Relaxed surfaces of La3Co2Pd18Si6 (Immm)

Miller indices refer to the conventional cell with roughly a = 8.7 Å, b = 8.7 Å, c = 12.3 Å. A slab's termination, or an adsorbate's site, needn't be the most stable one. Unless it was free, the lattice is the bulk crystal's, which may come from another functional.

A (001) slab (4 Co, 6 La, 36 Pd and 12 Si atoms, net moment 0.3 μB), relaxed in r2SCAN with the first 25 atoms held:
58
Lattice="8.6222 0 0 0 8.7185 0 0 0 27.333" pbc="T T F"
La 0 0 11.891
Pd 2.983 0 11.891
Pd 5.639 0 11.891
Si 2.263 2.347 11.891
Si 6.36 2.347 11.891
Co 0 3.226 11.891
Co 0 5.493 11.891
Si 2.263 6.372 11.891
Si 6.36 6.372 11.891
Pd 4.311 2.391 13.292
Pd 2.293 4.359 13.306
Pd 6.329 4.359 13.306
Pd 4.311 6.328 13.292
Pd 1.443 1.592 14.027
Pd 7.179 1.592 14.027
Pd 1.443 7.127 14.027
Pd 7.179 7.127 14.027
Si 4.311 4.359 14.788
La 4.311 0 14.927
La 0 4.359 15.063
Si 0 0 15.202
Pd 2.868 2.767 15.963
Pd 5.754 2.767 15.963
Pd 2.868 5.951 15.963
Pd 5.754 5.951 15.963
Pd 2.901 2.924 7.924
Pd 5.721 2.924 7.924
Pd 2.901 5.794 7.924
Pd 5.721 5.794 7.924
La 0 4.359 8.658
Si 0 0 8.778
La 4.311 0 8.775
Si 4.311 4.359 9.07
Pd 1.422 1.653 9.733
Pd 7.2 1.653 9.733
Pd 1.422 7.066 9.733
Pd 7.2 7.066 9.733
Pd 4.311 2.317 10.485
Pd 2.26 4.359 10.492
Pd 6.362 4.359 10.492
Pd 4.311 6.401 10.485
Pd 1.997 0 16.599
Pd 6.625 0 16.599
Pd 0 1.978 16.618
Pd 0 6.741 16.618
Co 4.311 1.206 17.844
Co 4.311 7.512 17.844
Si 2.039 1.999 18.106
Si 6.584 1.999 18.106
Pd 1.362 4.359 18.074
Pd 7.26 4.359 18.074
Si 2.039 6.719 18.106
Si 6.584 6.719 18.106
La 4.311 4.359 18.392
Pd 2.382 0 19.327
Pd 6.24 0 19.327
Pd 0 2.032 19.329
Pd 0 6.686 19.329

A (001) slab (4 Co, 6 La, 36 Pd and 12 Si atoms, net moment 1.7 μB), relaxed in r2SCAN with the first 20 atoms held:
58
Lattice="8.6222 0 0 0 8.7185 0 0 0 27.2936" pbc="T T F"
Pd 4.311 2.391 12.531
Pd 2.293 4.359 12.545
Pd 6.329 4.359 12.545
Pd 4.311 6.328 12.531
Pd 1.443 1.592 13.266
Pd 7.179 1.592 13.266
Pd 1.443 7.127 13.266
Pd 7.179 7.127 13.266
Si 4.311 4.359 14.027
La 4.311 0 14.166
La 0 4.359 14.302
Si 0 0 14.441
Pd 2.868 2.767 15.202
Pd 5.754 2.767 15.202
Pd 2.868 5.951 15.202
Pd 5.754 5.951 15.202
Pd 2.018 0 15.924
Pd 6.604 0 15.924
Pd 0 1.969 15.937
Pd 0 6.75 15.937
Si 0 0 7.974
La 0 4.359 8.175
La 4.311 0 8.272
Si 4.311 4.359 8.401
Pd 1.484 1.639 8.931
Pd 7.138 1.639 8.931
Pd 1.484 7.079 8.931
Pd 7.138 7.079 8.931
Pd 4.311 2.351 9.729
Pd 2.305 4.359 9.728
Pd 6.317 4.359 9.728
Pd 4.311 6.368 9.729
La 0 0 11.094
Pd 2.981 0 11.075
Pd 5.641 0 11.075
Si 2.239 2.346 11.149
Si 6.384 2.346 11.149
Co 0 3.175 11.052
Co 0 5.543 11.052
Si 2.239 6.372 11.149
Si 6.384 6.372 11.149
Co 4.311 1.14 17.386
Si 1.99 1.977 17.351
Si 6.632 1.977 17.351
Pd 1.335 4.359 17.426
La 4.311 4.359 17.399
Pd 7.288 4.359 17.426
Si 1.99 6.741 17.351
Si 6.632 6.741 17.351
Co 4.311 7.578 17.386
Pd 2.237 0 18.705
Pd 6.385 0 18.705
Pd 0 2.05 18.694
Pd 0 6.669 18.694
Pd 2.914 2.726 19.325
Pd 5.708 2.726 19.325
Pd 2.914 5.993 19.325
Pd 5.708 5.993 19.325
